Relaxed structures from a DFT study of O on N's site next to O on N's site in BN (F-43m)

They can include metastable forms, forms that only their symmetry keeps from distorting, and reference structures, such as a clean host or a free molecule. Many lattices were held, and may come from another functional. Learned potentials proposed many of the starting structures, and made any amorphous part.

A supercell with the defect (108 B, 106 N and 2 O atoms), relaxed in r2SCAN:
216
Lattice="0 10.8294 0 -10.8294 0 0 0 0 10.8294" pbc="T T T"
B -9.031 1.798 0
B -5.426 1.792 0.003
B -10.825 3.617 0.001
B -7.214 3.598 0.003
B -8.999 5.411 0.023
B -5.393 5.393 0
B -7.161 7.155 0.003
B -5.413 9.014 0.01
B -7.253 10.778 0.017
B -8.809 8.504 0.519
O -10.281 8.345 0.679
N -9.933 0.883 0.885
N -6.333 0.883 0.907
N -2.725 0.922 0.899
N -8.124 2.697 0.902
N -4.511 2.697 0.903
N -0.9 2.711 0.899
N -9.916 4.518 0.901
N -6.282 4.475 0.906
N -2.703 4.511 0.899
N -8.001 6.219 0.91
N -4.499 6.306 0.904
N -0.914 6.338 0.885
N -6.282 8.104 0.92
N -2.717 8.13 0.894
N -4.513 9.93 0.904
N -0.965 9.987 0.884
N -8.125 9.863 0.966
B -8.692 7.288 1.736
B -5.409 0.002 1.813
B -1.837 0.033 1.799
B -7.223 1.792 1.807
B -3.612 1.812 1.805
B -0.001 1.803 1.801
B -9.018 3.608 1.806
B -5.4 3.591 1.806
B -1.795 3.62 1.803
B -7.167 5.361 1.817
B -3.602 5.41 1.806
B -10.796 5.457 1.789
B -5.393 7.206 1.818
B -1.814 7.227 1.798
B -3.613 9.028 1.807
B -0.095 9.083 1.776
B -9.025 10.792 1.803
B -7.161 9.021 1.869
N -9.883 6.375 2.649
N -8.127 0.89 2.707
N -4.509 0.908 2.71
N -0.905 0.906 2.704
N -9.924 2.704 2.701
N -6.315 2.696 2.711
N -2.699 2.713 2.706
N -8.107 4.499 2.712
N -4.499 4.502 2.712
N -0.887 4.531 2.696
N -6.282 6.296 2.728
N -2.702 6.319 2.705
N -4.499 8.12 2.718
N -0.914 8.139 2.686
N -9.935 9.896 2.682
N -6.279 9.935 2.734
N -2.714 9.937 2.707
N -8.001 8.114 2.805
B -3.611 0.006 3.613
B -9.023 1.799 3.606
B -5.413 1.804 3.613
B -1.801 1.812 3.608
B -10.821 3.622 3.599
B -7.216 3.602 3.615
B -3.601 3.61 3.61
B -9.008 5.442 3.582
B -5.397 5.405 3.619
B -1.791 5.422 3.602
B -10.796 7.235 3.567
B -3.602 7.218 3.614
B -8.999 9.001 3.613
B -5.393 9.025 3.631
B -1.81 9.03 3.607
B -7.213 10.828 3.616
B -0.002 10.822 3.603
B -7.167 7.207 3.663
N -9.927 0.896 4.505
N -6.317 0.902 4.519
N -2.706 0.907 4.511
N -8.122 2.702 4.514
N -4.508 2.706 4.514
N -0.897 2.715 4.505
N -9.918 4.527 4.497
N -6.311 4.504 4.52
N -2.697 4.515 4.509
N -8.107 6.312 4.525
N -4.499 6.313 4.522
N -0.887 6.328 4.493
N -9.917 8.123 4.506
N -6.282 8.118 4.549
N -2.703 8.125 4.513
N -8.118 9.926 4.516
N -4.505 9.931 4.525
N -0.903 9.927 4.508
B -5.417 0 5.422
B -1.807 0.004 5.409
B -7.22 1.802 5.418
B -3.61 1.807 5.414
B 0.001 1.81 5.405
B -9.022 3.617 5.407
B -5.412 3.607 5.417
B -1.799 3.615 5.409
B -10.821 5.425 5.402
B -7.216 5.409 5.422
B -3.601 5.414 5.414
B -9.018 7.218 5.416
B -5.4 7.218 5.433
B -1.795 7.222 5.404
B -10.825 9.023 5.408
B -7.214 9.021 5.426
B -3.61 9.026 5.418
B -9.023 10.827 5.413
N -8.126 0.899 6.321
N -4.516 0.903 6.32
N -0.906 0.909 6.308
N -9.927 2.715 6.309
N -6.319 2.703 6.321
N -2.706 2.711 6.314
N -8.122 4.51 6.322
N -4.508 4.51 6.318
N -0.897 4.519 6.31
N -9.924 6.323 6.32
N -6.315 6.313 6.328
N -2.699 6.318 6.312
N -8.124 8.123 6.327
N -4.511 8.121 6.327
N -0.9 8.125 6.313
N -9.93 9.928 6.315
N -6.325 9.926 6.331
N -2.713 9.931 6.312
B -3.619 0.002 7.217
B -0.009 0.01 7.202
B -9.028 1.813 7.211
B -5.42 1.802 7.222
B -1.809 1.812 7.212
B -7.22 3.606 7.222
B -3.61 3.61 7.217
B 0.001 3.619 7.214
B -9.023 5.418 7.225
B -5.413 5.411 7.22
B -1.801 5.416 7.212
B -7.223 7.217 7.232
B -3.612 7.219 7.212
B -0.001 7.223 7.221
B -9.031 9.024 7.226
B -5.426 9.021 7.232
B -1.819 9.029 7.202
B -7.229 10.825 7.231
N -9.937 0.919 8.105
N -6.328 0.895 8.129
N -2.717 0.909 8.115
N -8.126 2.703 8.125
N -4.516 2.704 8.121
N -0.906 2.716 8.115
N -9.927 4.519 8.128
N -6.317 4.505 8.122
N -2.706 4.513 8.117
N -8.127 6.317 8.134
N -4.509 6.314 8.116
N -0.905 6.321 8.119
N -9.933 8.139 8.141
N -6.333 8.117 8.141
N -2.725 8.125 8.102
N -4.526 9.927 8.124
N -0.926 9.938 8.097
N -8.151 9.918 8.15
B -9.05 0.021 9.003
B -1.826 0.013 9.011
B -7.229 1.793 9.028
B -3.619 1.807 9.022
B -0.009 1.822 9.015
B -9.023 3.611 9.027
B -5.417 3.602 9.024
B -1.807 3.615 9.02
B -7.213 5.408 9.026
B -3.611 5.411 9.018
B -0.002 5.421 9.032
B -5.409 7.211 9.022
B -1.837 7.225 8.991
B -3.625 9.026 9.016
B -0.048 9.038 8.982
B -5.431 10.822 9.032
B -9.025 7.221 9.061
B -7.253 9.007 9.076
O -10.052 10.034 9.82
N -8.151 0.874 9.935
N -4.526 0.9 9.926
N -0.926 0.927 9.915
N -9.93 2.709 9.926
N -6.325 2.693 9.928
N -2.713 2.712 9.922
N -8.118 4.508 9.927
N -4.505 4.5 9.923
N -0.903 4.516 9.926
N -6.279 6.29 9.919
N -2.714 6.317 9.917
N -4.513 8.12 9.924
N -0.965 8.14 9.867
N -6.334 9.91 9.944
N -2.731 9.941 9.913
N -9.935 6.342 9.958
N -8.126 8.058 9.991
B -3.625 0.008 10.827
B -0.048 0.042 10.815
B -1.819 1.823 10.825
B -3.61 3.606 10.827
B -1.81 5.417 10.823
B -3.613 7.217 10.825
B -0.095 7.248 10.77
B -1.849 9.046 10.807
